Relaxed point defects in Al2Se2S (Cc)

Each is one defect in a periodic cell, named by the atoms that it adds and removes. Nearby atoms may have rearranged, and its site needn't be the most stable one. Unless it was free, the lattice is the bulk crystal's, which may come from another functional.

Se in place of one Al atom (Al19S10Se21, charge +3), loosely relaxed in r2SCAN+rVV10:
50
Lattice="-7.7409 0 -6.2504 -5.7671 9.8999 0.008 9.5603 3.3 -6.2745" pbc="T T T"
Al 1.814 4.036 -10.172
Al -3.868 7.3 -10.18
Al -5.685 10.319 -10.155
Al 0.034 7.02 -10.068
Se -0.214 9.366 -9.45
Se -0.039 2.723 -9.356
Se -2.028 5.913 -9.429
S 1.876 6.052 -9.37
S -3.904 9.334 -9.367
Se -2.077 12.538 -9.319
S -3.882 2.273 -9.014
Al -7.647 9.558 -7.173
Se -4.006 1.11 -6.978
Al -5.881 6.057 -7.041
Al -1.844 6.2 -7.033
Al 0.024 9.198 -7.046
Al 3.964 9.55 -6.98
Al 0.09 2.602 -6.925
Al -7.709 2.93 -6.9
Al 5.754 5.968 -6.939
Al 3.981 2.902 -6.842
S -5.812 3.939 -6.437
Se 3.764 7.197 -6.359
Se -1.971 10.444 -6.367
Se -7.794 0.589 -6.306
Se -1.907 3.87 -6.339
S 5.828 3.887 -6.257
Se -3.908 7.247 -6.322
S -0.046 7.163 -6.252
Se -7.918 7.264 -6.342
S -11.553 7.357 -6.269
Se 1.884 10.576 -6.304
Se -9.698 4.037 -6.204
S -5.952 10.465 -6.164
Se 1.976 3.831 -5.961
Al -1.797 3.954 -3.98
Al -3.878 6.926 -3.951
Al -1.916 10.247 -3.998
Se -3.842 0.435 -3.909
Al -7.842 7.28 -3.932
Al 2.009 3.661 -3.443
Se -4.032 9.281 -3.386
Se 0.046 9.072 -3.271
Se -3.89 2.814 -3.187
Se 1.873 6.047 -3.201
Se -0.074 2.558 -3.068
Se -5.958 6.029 -3.145
S -2.312 5.775 -2.902
S -7.935 9.364 -2.935
Al -3.925 9.309 -0.992

Se in place of one Al atom (Al19S10Se21, charge +1), loosely relaxed in r2SCAN+rVV10:
50
Lattice="-7.7409 0 -6.2504 -5.7671 9.8999 0.008 9.5603 3.3 -6.2745" pbc="T T T"
Al 1.801 3.975 -10.157
Al 0.029 7.013 -10.087
Al -3.926 7.295 -10.141
Al -5.763 10.348 -10.123
Se -0.187 2.772 -9.443
Se -2.041 5.964 -9.407
S 1.839 6.012 -9.371
S -3.962 9.348 -9.388
Se -0.144 9.367 -9.444
Se -2.21 12.377 -9.364
Al -11.596 9.214 -7.056
Al -0.052 2.613 -7.016
Al 3.862 2.85 -6.964
Al -5.798 5.909 -7.021
Al 5.721 5.941 -6.989
Al -1.865 6.178 -6.987
Al -0.038 9.212 -7.015
Al -7.606 9.456 -7.048
Al -7.64 2.881 -6.941
Al 3.916 9.48 -6.948
Se -9.674 10.614 -6.486
S 5.716 3.847 -6.356
Se -7.786 0.539 -6.307
Se -2.018 3.852 -6.293
Se 1.837 3.93 -6.251
Se -7.801 7.137 -6.327
Se 3.731 7.145 -6.313
Se -3.919 7.244 -6.282
S -0.046 7.159 -6.276
Se -2.03 10.415 -6.309
Se 1.851 10.555 -6.3
Se -9.685 3.944 -6.23
S -5.83 3.877 -6.225
S -11.566 7.188 -6.244
S -5.846 10.462 -6.242
Al -1.882 4.063 -3.891
Al -3.769 7.048 -3.869
Al -7.718 7.192 -3.929
Al -1.951 10.572 -3.9
Se -3.74 0.389 -3.848
Al 2.003 3.72 -3.827
Se 1.839 6.055 -3.183
Se -0.058 9.224 -3.196
Se -3.97 9.376 -3.219
Se -0.067 2.677 -3.119
S 3.805 2.703 -3.093
Se -3.931 2.947 -3.141
Se -5.814 5.978 -3.118
S -1.962 6.09 -3.096
S -7.656 9.326 -3.13

Al in place of one S atom (Al21S9Se20, charge +1), relaxed in r2SCAN+rVV10:
50
Lattice="-7.7409 0 -6.2504 -5.7671 9.8999 0.008 9.5603 3.3 -6.2745" pbc="T T T"
Al 1.88 4.053 -10.178
Al -5.937 10.536 -10.164
Al 0.004 7.036 -10.08
Al -3.975 7.353 -10.013
Se -0.156 2.941 -9.472
S 1.836 6.087 -9.367
Se -0.22 9.375 -9.415
Se -2.024 12.598 -9.39
Se -2.089 6.033 -9.335
S -4.155 9.499 -9.202
Al 0.237 2.63 -7.034
Al -7.595 2.843 -6.969
Al 3.894 2.962 -6.973
Al -5.878 5.824 -6.962
Al 5.726 5.906 -6.999
Al -11.522 9.228 -6.979
Al -0.128 9.204 -7.007
Al 3.857 9.504 -6.981
Al -5.088 9.938 -7.013
Al -1.856 6.101 -6.91
Al -7.532 9.124 -6.877
Se -7.743 0.525 -6.312
Se -1.907 3.743 -6.298
S -5.737 3.766 -6.27
S 5.774 3.835 -6.301
Se 1.943 4.174 -6.276
Se -7.964 6.829 -6.281
Se -9.537 10.443 -6.286
Se -2.139 10.493 -6.279
Se 1.771 10.578 -6.322
Se -9.67 3.871 -6.234
S -11.632 7.175 -6.221
Se -3.988 7.213 -6.224
S -0.094 7.182 -6.206
Se 3.779 7.216 -6.183
Al -3.745 0.433 -3.856
Al 2.018 3.818 -3.861
Al -1.95 3.984 -3.889
Al -7.769 7.218 -3.89
Al -3.817 7.037 -3.765
Al -2.004 10.636 -3.823
S -7.629 9.328 -3.312
Se -0.025 2.711 -3.161
Se -3.926 2.761 -3.157
S -1.976 6.048 -3.153
Se -0.115 9.319 -3.159
Se -3.969 9.379 -3.159
S 3.807 2.797 -3.132
Se -5.861 5.928 -3.11
Se 1.787 6.136 -3.121

Al in place of one S atom (Al21S9Se20, charge +3), relaxed in r2SCAN+rVV10:
50
Lattice="-7.7409 0 -6.2504 -5.7671 9.8999 0.008 9.5603 3.3 -6.2745" pbc="T T T"
Al 1.839 4.028 -10.144
Al 0.044 7.048 -10.106
Al -3.902 7.232 -10.07
Al -5.884 10.413 -10.068
Se -0.128 2.792 -9.364
Se -2.006 5.967 -9.351
S 1.843 6.067 -9.354
Se -0.183 9.408 -9.409
Se -2.028 12.572 -9.395
S -3.985 9.401 -9.297
Se -7.792 9.357 -9.06
Al -5.884 5.882 -7.078
Al 0.15 2.44 -6.97
Al 3.922 2.969 -6.986
Al 5.743 5.916 -6.993
Al -0.022 9.12 -7.021
Al -4.323 9.789 -7.013
Al -7.641 2.887 -6.929
Al -1.783 6.053 -6.938
Al 3.869 9.464 -6.949
Al -8.04 9.29 -6.462
Se -4.175 0.814 -6.355
S 5.815 3.821 -6.353
Se -7.954 6.912 -6.374
Se -7.928 0.56 -6.286
Se -1.921 3.672 -6.268
Se 1.872 3.965 -6.254
S -11.628 7.195 -6.25
S -5.807 3.884 -6.232
Se -9.698 3.962 -6.243
Se 3.757 7.147 -6.227
Se -3.98 7.262 -6.25
Se -1.985 10.475 -6.205
Se 1.789 10.52 -6.235
S -0.069 7.139 -6.146
S -7.64 9.488 -4.064
Al -7.757 7.196 -3.984
Al -3.928 0.606 -3.942
Al -1.936 3.992 -3.86
Al 2.013 3.766 -3.816
Al -3.806 7.078 -3.737
Al -1.946 10.631 -3.666
S -1.947 6.086 -3.215
Se 1.793 6.128 -3.212
Se -3.996 9.426 -3.196
Se -0.038 2.692 -3.114
S 3.868 2.835 -3.14
Se -3.962 2.859 -3.136
Se -5.87 5.998 -3.106
Al -4.016 9.244 -0.752

Al in place of one S atom (Al21S9Se20, charge -1), relaxed in r2SCAN+rVV10:
50
Lattice="-7.7409 0 -6.2504 -5.7671 9.8999 0.008 9.5603 3.3 -6.2745" pbc="T T T"
Al 1.812 3.993 -10.185
Al 0.003 7.045 -10.123
Al -3.959 7.344 -10.107
Al -5.857 10.392 -10.102
Se -0.147 9.384 -9.465
Se -0.134 2.802 -9.426
Se -2.066 6.009 -9.411
S 1.819 6.053 -9.43
Se -2.033 12.609 -9.412
S -4.093 9.372 -9.26
Al -7.618 2.846 -6.994
Al 3.868 2.943 -6.989
Al -5.886 5.896 -7.015
Al 5.718 5.917 -7.038
Al -1.889 6.122 -6.967
Al -0.052 9.237 -7.048
Al -7.502 9.455 -6.975
Al 3.88 9.493 -6.995
Al 0.038 2.421 -6.927
Al -11.522 9.19 -6.938
Se -7.931 6.987 -6.373
Se -2.021 10.481 -6.353
Se -7.777 0.518 -6.327
S -5.793 3.829 -6.303
Se -1.991 3.804 -6.333
Se -9.682 3.901 -6.278
S 5.744 3.856 -6.325
Se 1.875 4.099 -6.341
Se -3.958 7.217 -6.271
S -0.09 7.188 -6.297
Se 3.758 7.18 -6.288
Se -9.659 10.521 -6.275
Se 1.837 10.551 -6.293
S -11.624 7.137 -6.181
Al -5.288 10.033 -5.86
Al 1.995 3.777 -3.954
Al -7.736 7.282 -3.996
Al -3.775 0.459 -3.886
Al -1.975 4.018 -3.947
Al -1.993 10.601 -3.92
Al -3.805 7.054 -3.85
S -7.686 9.354 -3.251
Se -0.065 2.719 -3.184
Se -3.938 2.786 -3.185
S 3.763 2.751 -3.178
Se 1.817 6.086 -3.193
Se -0.142 9.258 -3.221
Se -5.854 5.987 -3.145
S -2 6.053 -3.143
Se -3.943 9.365 -3.113

Al in place of one S atom (Al21S9Se20, charge -3), loosely relaxed in r2SCAN+rVV10:
50
Lattice="-7.7409 0 -6.2504 -5.7671 9.8999 0.008 9.5603 3.3 -6.2745" pbc="T T T"
Al 1.719 3.958 -10.17
Al -3.915 7.281 -10.212
Al -0.02 7.03 -10.136
S -3.751 9.378 -9.77
Se -2.049 5.917 -9.454
S 1.828 6.057 -9.51
Se -0.159 9.352 -9.499
Se -0.144 2.734 -9.44
Se -2.085 12.62 -9.41
Al -5.494 10.226 -8.641
Al 5.695 5.89 -7.079
Al 0.057 9.269 -7.07
Al -7.644 2.871 -6.989
Al 3.829 2.903 -6.985
Al -5.913 5.965 -7.022
Al -1.901 6.149 -7.012
Al -11.602 9.206 -7.01
Al 3.795 9.504 -6.963
Al -0.069 2.379 -6.92
Al -7.517 9.624 -6.907
S -11.599 7.131 -6.353
Se 3.738 7.111 -6.393
S -0.097 7.191 -6.351
Se -7.835 0.54 -6.347
S 5.704 3.843 -6.335
Se -9.722 3.901 -6.299
S -5.822 3.884 -6.329
Se -2.041 3.855 -6.345
Se 1.834 4.051 -6.325
Se -7.922 7.067 -6.348
Se -3.952 7.254 -6.327
Se -9.77 10.529 -6.261
Se -1.958 10.458 -6.345
Se 1.836 10.534 -6.303
Al -5.266 10.062 -6.049
Al -1.991 4.043 -3.974
Al -7.746 7.269 -3.962
Al -3.826 0.429 -3.899
Al 1.982 3.77 -3.947
Al -3.814 7.101 -3.88
Al -1.852 10.581 -3.909
S 3.751 2.749 -3.175
Se -3.929 2.771 -3.216
Se -0.093 2.751 -3.169
Se -5.834 6.004 -3.178
S -2.009 6.078 -3.178
Se 1.834 6.104 -3.211
Se -3.933 9.426 -3.192
S -7.818 9.306 -3.14
Se -0.064 9.266 -3.135

Al in place of one S atom (Al21S9Se20, charge +2, atomic moments summing to 0.4 μB), relaxed in r2SCAN+rVV10:
50
Lattice="-7.7409 0 -6.2504 -5.7671 9.8999 0.008 9.5603 3.3 -6.2745" pbc="T T T"
Al 1.877 4.044 -10.175
Al 0.022 7.043 -10.099
Al -5.95 10.467 -10.131
Al -3.958 7.301 -10.033
Se -0.14 2.877 -9.448
S 1.837 6.077 -9.365
Se -0.217 9.394 -9.415
Se -2.018 12.578 -9.399
Se -2.056 6.013 -9.347
S -4.111 9.454 -9.224
Al 0.14 2.622 -7.038
Al -7.614 2.844 -6.963
Al 3.89 2.947 -6.98
Al -5.891 5.836 -7.016
Al 5.731 5.91 -6.995
Al -11.57 9.221 -6.986
Al -0.124 9.177 -7.007
Al 3.852 9.486 -6.962
Al -4.828 9.797 -6.981
Al -1.838 6.101 -6.931
S 5.792 3.812 -6.357
Al -7.548 9.297 -6.383
Se -7.788 0.521 -6.311
Se -1.952 3.734 -6.293
S -5.766 3.799 -6.273
Se 1.895 4.082 -6.275
Se -7.937 6.912 -6.337
Se -9.659 10.572 -6.325
Se 1.758 10.555 -6.297
Se -9.674 3.909 -6.246
S -11.631 7.166 -6.226
Se -3.996 7.218 -6.232
S -0.102 7.177 -6.17
Se 3.763 7.181 -6.199
Se -2.157 10.471 -6.248
Al -3.836 0.523 -3.92
Al -1.943 3.993 -3.874
Al -7.762 7.161 -3.943
Al 2.012 3.793 -3.841
S -7.576 9.405 -3.808
Al -3.807 7.054 -3.743
Al -1.949 10.618 -3.746
Se -0.035 2.691 -3.155
S 3.842 2.818 -3.169
S -1.957 6.067 -3.174
Se 1.778 6.127 -3.165
Se -3.97 9.396 -3.167
Se -3.938 2.807 -3.148
Se -5.858 5.945 -3.103
Se -0.071 9.357 -2.941

Al in place of one S atom (Al21S9Se20, charge -2, atomic moments summing to 0.3 μB), loosely relaxed in r2SCAN+rVV10:
50
Lattice="-7.7409 0 -6.2504 -5.7671 9.8999 0.008 9.5603 3.3 -6.2745" pbc="T T T"
Al 1.761 3.966 -10.164
Al -3.911 7.278 -10.223
Al -0.027 7.02 -10.13
S -3.744 9.399 -9.87
S 1.823 6.056 -9.487
Se -0.197 9.344 -9.489
Se -0.13 2.749 -9.412
Se -2.061 5.916 -9.436
Se -2.06 12.608 -9.411
Al -5.465 10.232 -8.724
Al 5.705 5.889 -7.09
Al 0.019 9.262 -7.063
Al -7.641 2.867 -6.981
Al 3.879 2.903 -6.984
Al -5.888 5.915 -7.015
Al -1.918 6.172 -7.002
Al -11.632 9.227 -7.043
Al 0.069 2.602 -6.935
Al -7.641 9.344 -6.898
Al 3.769 9.511 -6.925
Se 3.747 7.11 -6.396
S -11.603 7.154 -6.399
Se -7.845 0.537 -6.337
S -5.795 3.839 -6.321
S 5.746 3.843 -6.337
Se -9.719 3.896 -6.293
Se -2.011 3.861 -6.338
Se 1.918 4.121 -6.297
Se -7.946 6.944 -6.321
S -0.12 7.197 -6.316
Se -3.989 7.266 -6.307
Se -9.745 10.496 -6.291
Se -2.012 10.467 -6.33
Se 1.788 10.559 -6.318
Al -5.459 10.175 -6.159
Al -1.978 4.042 -3.956
Al -3.804 0.423 -3.907
Al 2.007 3.794 -3.9
Al -3.834 7.078 -3.851
Al -7.762 7.228 -3.913
Al -1.858 10.596 -3.897
Se -3.92 2.763 -3.231
Se -0.073 2.759 -3.166
S 3.781 2.759 -3.158
S -2.004 6.083 -3.179
Se 1.828 6.125 -3.194
S -7.781 9.299 -3.182
Se -3.941 9.431 -3.236
Se -5.846 5.976 -3.15
Se -0.031 9.292 -3.114

Al in place of one Se atom (Al21S10Se19, charge +1), relaxed in r2SCAN+rVV10:
50
Lattice="-7.7409 0 -6.2504 -5.7671 9.8999 0.008 9.5603 3.3 -6.2745" pbc="T T T"
Al 1.796 3.979 -10.207
Al 0.044 7.043 -10.101
Al -3.901 7.293 -10.121
Al -5.783 10.297 -10.054
Se -2.058 12.516 -9.469
Se -0.143 2.758 -9.422
Se -2.011 5.935 -9.443
S 1.86 6.021 -9.429
S -3.92 9.342 -9.4
Se -0.132 9.376 -9.441
Al 5.821 3.732 -9.047
Al -4.173 1.472 -7.058
Al 3.73 2.757 -7.064
Al 5.698 6.11 -7.055
Al 0.025 2.572 -7.01
Al -5.8 5.843 -6.98
Al -1.843 6.121 -7.008
Al 0.023 9.153 -7.034
Al 3.966 9.605 -6.951
Al -7.71 2.762 -6.939
Al -7.725 9.81 -6.773
S 5.699 3.843 -6.689
S -5.731 3.632 -6.357
S -5.631 10.413 -6.374
Se -1.984 10.365 -6.351
Se -1.978 3.778 -6.303
Se -9.666 4.021 -6.257
Se -3.896 7.115 -6.275
S -0.042 7.109 -6.256
Se -7.726 7.164 -6.327
Se 3.743 7.229 -6.299
S -11.557 7.427 -6.334
Se 1.84 10.527 -6.253
Se 1.877 3.945 -6.179
Al -1.916 3.971 -3.875
Al -7.712 7.263 -3.945
Al -1.925 10.326 -3.947
Al -3.775 6.972 -3.832
Al 1.997 3.647 -3.745
S -7.702 9.449 -3.579
Se -4.024 9.31 -3.363
Se -3.951 2.803 -3.2
Se 1.894 5.975 -3.154
Se -0.066 2.592 -3.127
Se -5.844 5.965 -3.095
S -1.95 6.003 -3.105
Se -0.032 9.173 -3.071
S 3.815 2.488 -3.009
Al -3.996 9.507 -0.893
Se -0.373 0.493 -0.076

Al in place of one Se atom (Al21S10Se19, charge +3), loosely relaxed in r2SCAN+rVV10:
50
Lattice="-7.7409 0 -6.2504 -5.7671 9.8999 0.008 9.5603 3.3 -6.2745" pbc="T T T"
S -2.151 10.472 -12.209
S 1.854 5.952 -10.296
Al -0.082 7.107 -10.231
Al -3.979 7.256 -10.137
Al -5.652 10.425 -10.028
Se -0.117 9.427 -9.463
Se -0.201 2.834 -9.431
Se -2.033 5.972 -9.42
S -3.881 9.323 -9.412
Se -1.963 12.556 -9.423
Al 1.859 4.061 -9.11
Al -10.579 8.364 -7.319
Al 7.941 3.388 -7.064
Al 5.641 6.088 -7.097
Al -0.036 9.26 -7.058
Al -0.05 2.67 -6.982
Al 3.902 2.796 -6.983
Al -5.859 5.912 -7.024
Al -1.83 6.21 -7
Al 3.959 9.453 -6.988
Al -7.436 9.58 -6.971
Se 1.897 4.106 -6.658
Al -7.984 2.464 -6.617
S -5.884 3.664 -6.634
Se -9.786 4.09 -6.361
S 0.034 7.189 -6.364
S 5.761 3.961 -6.317
Se 3.613 7.142 -6.344
Se -3.944 7.235 -6.334
Se -9.626 10.399 -6.326
Se -2.008 10.394 -6.303
Se 1.918 10.668 -6.292
Se -1.993 3.92 -6.222
Se -7.743 7.239 -6.237
S -5.653 10.533 -6.196
Al -3.782 7.101 -3.961
Al -3.805 0.545 -3.882
Al -1.898 10.606 -3.878
Al -1.841 4.089 -3.788
Al -7.678 7.284 -3.804
S 3.848 2.864 -3.547
Se -3.938 2.87 -3.246
Se 1.77 6.026 -3.172
Se -5.781 5.988 -3.142
S -1.995 6.211 -3.051
Se 0.037 9.315 -3.139
S -7.691 9.433 -3.083
Se -0.141 2.586 -3.045
Se -3.831 9.346 -3.015
Al 1.981 3.629 -2.71

Al in place of one Se atom (Al21S10Se19, charge +5), loosely relaxed in r2SCAN+rVV10:
50
Lattice="-7.7409 0 -6.2504 -5.7671 9.8999 0.008 9.5603 3.3 -6.2745" pbc="T T T"
S -2.2 10.545 -12.226
Al -3.867 7.312 -10.172
Al 0.039 7.036 -10.057
S 2.03 6.141 -9.81
Se -2.001 5.918 -9.463
S -3.688 9.387 -9.507
Se -0.141 9.406 -9.471
Se -0.12 2.843 -9.392
Se -2.027 12.548 -9.302
Al 1.86 4.143 -9.046
Al -5.535 10.361 -8.937
Al -10.916 8.692 -7.257
Al 1.32 12.322 -7.311
Al -7.713 3.507 -7.175
Al -5.702 6.03 -7.091
Al 5.722 6.022 -7.101
Al -1.856 6.176 -7.054
Al -0.015 9.101 -7.077
Al -0.185 2.767 -6.977
Al 3.996 9.406 -7.045
Al -7.674 9.469 -6.962
Al 3.843 2.711 -6.87
S -5.709 10.467 -6.528
S -5.754 3.932 -6.417
S 0.049 7.033 -6.4
Se 3.702 7.078 -6.359
Se -3.849 7.363 -6.368
Se -2.164 3.868 -6.291
Se 1.854 3.966 -6.341
Se -7.738 7.166 -6.278
Se -1.968 10.322 -6.264
Se -9.712 10.545 -6.28
S 5.765 3.851 -6.233
Se -9.78 4.049 -6.243
Se 1.886 10.381 -6.169
Al -3.71 7.1 -3.983
Al -3.903 0.525 -3.866
Al -1.93 4.101 -3.905
Al -7.652 7.13 -3.881
Al -1.833 10.621 -3.862
Al 2.047 3.849 -3.701
S 3.938 2.844 -3.327
Se -0.05 2.702 -3.163
Se -3.915 2.821 -3.212
Se -5.702 5.966 -3.178
Se 1.818 6.197 -3.249
S -7.711 9.365 -3.151
S -1.947 6.141 -3.102
Se 0.054 9.278 -3.106
Se -3.855 9.4 -3.142

Al in place of one Se atom (Al21S10Se19, charge -1), loosely relaxed in r2SCAN+rVV10:
50
Lattice="-7.7409 0 -6.2504 -5.7671 9.8999 0.008 9.5603 3.3 -6.2745" pbc="T T T"
Al 1.813 3.969 -10.195
Al 0.024 7.065 -10.063
Al -3.914 7.281 -10.142
Al -5.731 10.325 -10.139
Se -0.142 9.402 -9.453
Se -0.135 2.743 -9.396
Se -2.028 5.946 -9.403
S 1.813 6.009 -9.39
S -3.898 9.342 -9.441
Se -1.998 12.691 -9.45
S -3.984 2.409 -9.004
Al 3.948 2.889 -7.055
Al -7.646 9.617 -7.088
Al 0.055 2.511 -6.976
Al -5.863 5.871 -6.971
Al 5.726 5.955 -6.96
Al -1.846 6.098 -6.981
Al -0.024 9.205 -7.042
Al 3.907 9.514 -7.003
Al -7.728 2.807 -6.877
Al -4.01 1.03 -6.699
S -11.6 7.276 -6.374
S -5.642 10.323 -6.426
Se -3.91 7.11 -6.295
S -0.025 7.125 -6.34
Se -7.782 7.189 -6.335
Se 3.73 7.171 -6.305
Se -1.958 10.459 -6.314
Se 1.849 10.556 -6.316
S -5.854 3.782 -6.241
Se -1.933 3.763 -6.247
S 5.66 3.914 -6.166
Se -9.707 4.011 -6.209
Se 1.916 3.825 -6.125
Al -3.81 0.734 -4.157
Al -3.82 6.998 -3.853
Al -7.756 7.414 -3.935
Al -1.919 10.362 -3.873
Al -1.926 4.034 -3.818
Al 2.052 3.588 -3.678
Se -4.06 9.327 -3.408
Se 0.049 9.098 -3.299
Se 1.904 5.947 -3.153
Se -5.913 6.008 -3.156
S -1.93 6.117 -3.179
S -7.903 9.454 -3.194
Se -0.081 2.646 -3.072
Se -3.92 2.933 -3.06
Al -3.917 9.361 -0.927
Se -0.281 0.498 -0.07

Al in place of one Se atom (Al21S10Se19, charge -3), loosely relaxed in r2SCAN+rVV10:
50
Lattice="-7.7409 0 -6.2504 -5.7671 9.8999 0.008 9.5603 3.3 -6.2745" pbc="T T T"
Al 1.828 3.934 -10.197
Al -3.929 7.286 -10.162
Al 0.029 7.031 -10.09
Al -5.8 10.298 -10.092
Se -0.175 2.739 -9.437
Se -2.039 5.977 -9.383
S 1.808 5.987 -9.392
S -3.949 9.327 -9.409
Se -0.113 9.35 -9.449
Se -2.047 12.622 -9.411
Al 3.897 2.881 -7.061
Al 5.751 5.916 -7.054
Al -0.051 2.489 -7.023
Al -5.856 5.862 -6.974
Al -1.84 6.172 -6.953
Al -0.03 9.252 -7.031
Al 3.947 9.519 -7.001
Al -7.649 2.701 -6.907
Al -11.06 9.339 -6.825
Al -8.04 9.749 -6.815
Al -4.068 1.601 -6.673
S -5.842 10.339 -6.384
Se -7.834 0.419 -6.3
S -5.765 3.734 -6.318
Se -1.962 3.854 -6.275
Se 1.815 3.865 -6.279
S -11.541 7.164 -6.294
Se -7.75 7.157 -6.311
Se -3.917 7.154 -6.271
S -0.02 7.183 -6.306
Se 3.773 7.166 -6.32
Se -1.995 10.455 -6.314
Se 1.873 10.534 -6.283
Se -9.642 3.913 -6.239
S 5.607 3.92 -6.162
Al -9.51 10.212 -4.5
Al 1.965 3.697 -3.862
Al -7.709 7.36 -3.932
Al -2.011 3.958 -3.816
Al -3.778 7.053 -3.823
Al -1.948 10.477 -3.845
S 3.778 2.696 -3.151
S -1.937 6.046 -3.18
Se 1.865 6.017 -3.174
Se -0.048 9.211 -3.181
Se -3.942 9.326 -3.188
Se -3.906 2.725 -3.133
Se -0.076 2.65 -3.117
Se -5.844 5.976 -3.148
S -7.973 9.313 -3.045

Al in place of one Se atom (Al21S10Se19, charge +2, atomic moments summing to 0.4 μB), relaxed in r2SCAN+rVV10:
50
Lattice="-7.7409 0 -6.2504 -5.7671 9.8999 0.008 9.5603 3.3 -6.2745" pbc="T T T"
Al 1.796 3.973 -10.182
Al 0.038 7.028 -10.087
Al -3.893 7.296 -10.125
Al -5.79 10.283 -9.998
Se -2.093 12.479 -9.463
Se -0.167 2.759 -9.439
Se -2.02 5.915 -9.445
S 1.869 6.025 -9.437
S -3.911 9.338 -9.379
Se -0.144 9.362 -9.413
Al -4.178 1.778 -7.072
Al 3.75 2.731 -7.06
Al 5.692 6.09 -7.066
Al -11.592 9.469 -7.119
Al 0.014 2.551 -7.037
Al -7.732 2.766 -6.961
Al -5.763 5.853 -7.019
Al -1.864 6.112 -7.016
Al 0.043 9.11 -7.005
Al 4.003 9.621 -6.902
S 5.757 3.808 -6.78
Al -7.69 9.643 -6.552
S -5.738 3.639 -6.355
S -5.624 10.403 -6.354
Se -2.032 3.715 -6.316
Se -9.674 3.993 -6.254
Se -7.745 7.057 -6.338
Se -3.897 7.136 -6.266
Se 3.755 7.233 -6.3
S -11.465 7.399 -6.308
Se -1.957 10.347 -6.313
Se 1.871 3.936 -6.22
S -0.046 7.056 -6.249
Se 1.851 10.495 -6.205
Al -7.738 7.215 -3.957
Al -1.957 3.966 -3.869
S -7.862 9.468 -3.908
Al -1.908 10.372 -3.914
Al 1.948 3.687 -3.795
Al -3.762 6.999 -3.82
Se -3.997 9.356 -3.308
Se -4.009 2.84 -3.216
Se 1.874 6.006 -3.175
Se -0.091 2.591 -3.143
S 3.803 2.58 -3.058
Se -5.838 6.032 -3.055
S -1.933 6.009 -3.135
Al -3.813 0.465 -2.86
Se -0.069 9.241 -2.922
Se -0.22 0.477 -0.082

Al in place of one Se atom (Al21S10Se19, charge +4, atomic moments summing to 0.4 μB), loosely relaxed in r2SCAN+rVV10:
50
Lattice="-7.7409 0 -6.2504 -5.7671 9.8999 0.008 9.5603 3.3 -6.2745" pbc="T T T"
S -2.216 10.522 -12.237
S 1.816 5.924 -10.409
Al -0.131 7.1 -10.191
Al -3.967 7.241 -10.175
Al -5.651 10.388 -9.99
Se -0.158 9.418 -9.469
Se -0.209 2.811 -9.449
Se -2.056 5.918 -9.411
S -3.868 9.296 -9.412
Se -1.948 12.514 -9.436
Al 1.874 4.005 -9.187
Al 5.679 6.037 -7.098
Al -5.797 6.12 -7.094
Al -0.102 9.21 -7.066
Al 1.945 12.885 -7.105
Al -0.036 2.692 -6.993
Al 3.874 2.783 -6.995
Al -1.838 6.187 -6.987
Al 3.993 9.397 -7.043
Al -7.469 9.67 -6.958
Se 1.899 4.145 -6.731
S -5.695 3.913 -6.554
Al -7.813 3.05 -6.542
S 0.048 7.142 -6.402
Se 3.645 7.093 -6.376
Se -3.877 7.368 -6.363
Se -9.691 10.344 -6.351
S 5.756 3.911 -6.284
Se -9.882 4.222 -6.305
Se -7.758 7.294 -6.274
Se -2.034 10.395 -6.294
Se 1.884 10.496 -6.283
Se -1.957 3.916 -6.128
S -5.68 10.583 -6.134
Al -3.813 7.136 -3.991
Al -3.814 0.512 -3.937
Al -1.923 10.59 -3.869
Al -7.699 7.221 -3.836
Al -1.828 4.076 -3.691
S 3.842 2.861 -3.571
Se -3.91 2.833 -3.231
Se -5.78 5.943 -3.198
Se 1.752 6.042 -3.23
Se 0.027 9.32 -3.118
S -7.695 9.379 -3.135
S -2.03 6.244 -3.015
Se -3.812 9.323 -2.968
Se -0.111 2.583 -2.749
Al 2.06 3.686 -2.647
Al -2.71 8.162 -1.145

Al in place of one Se atom (Al21S10Se19, charge -2, atomic moments summing to 0.3 μB), loosely relaxed in r2SCAN+rVV10:
50
Lattice="-7.7409 0 -6.2504 -5.7671 9.8999 0.008 9.5603 3.3 -6.2745" pbc="T T T"
Al 1.829 3.949 -10.186
Al 0.034 7.045 -10.085
Al -3.925 7.285 -10.145
Al -5.77 10.304 -10.111
Se -0.13 9.372 -9.452
Se -0.16 2.742 -9.434
Se -2.028 5.97 -9.393
S 1.814 5.998 -9.386
S -3.924 9.335 -9.416
Se -2.035 12.614 -9.414
Al -11.506 9.373 -7.055
Al -0.004 2.523 -7.013
Al 3.905 2.882 -7.044
Al -5.853 5.87 -6.99
Al 5.739 5.93 -7
Al -1.836 6.132 -6.967
Al -0.023 9.225 -7.04
Al 3.923 9.506 -6.998
Al -7.671 2.787 -6.92
Al -7.776 9.688 -6.94
Al -4.019 1.179 -6.566
S -5.691 10.357 -6.384
S -5.803 3.774 -6.284
Se -1.951 3.818 -6.271
Se 1.85 3.893 -6.256
Se -3.908 7.137 -6.289
S -11.59 7.246 -6.332
Se -7.749 7.189 -6.314
S -0.021 7.158 -6.312
Se 3.754 7.162 -6.305
Se -1.975 10.448 -6.325
Se 1.862 10.538 -6.291
S 5.637 3.904 -6.179
Se -9.675 3.963 -6.228
Al -3.746 0.484 -4.182
Al -7.715 7.358 -3.92
Al -1.943 10.446 -3.878
Al 2.006 3.678 -3.835
Al -1.976 3.985 -3.833
Al -3.799 7.019 -3.848
Se -4.026 9.327 -3.318
Se 1.861 6.013 -3.179
S -1.952 6.062 -3.154
Se -0.014 9.168 -3.233
S 3.771 2.613 -3.083
Se -0.073 2.667 -3.12
Se -3.914 2.798 -3.089
Se -5.861 5.965 -3.146
S -7.859 9.333 -3.043
Se -0.233 0.489 -0.06
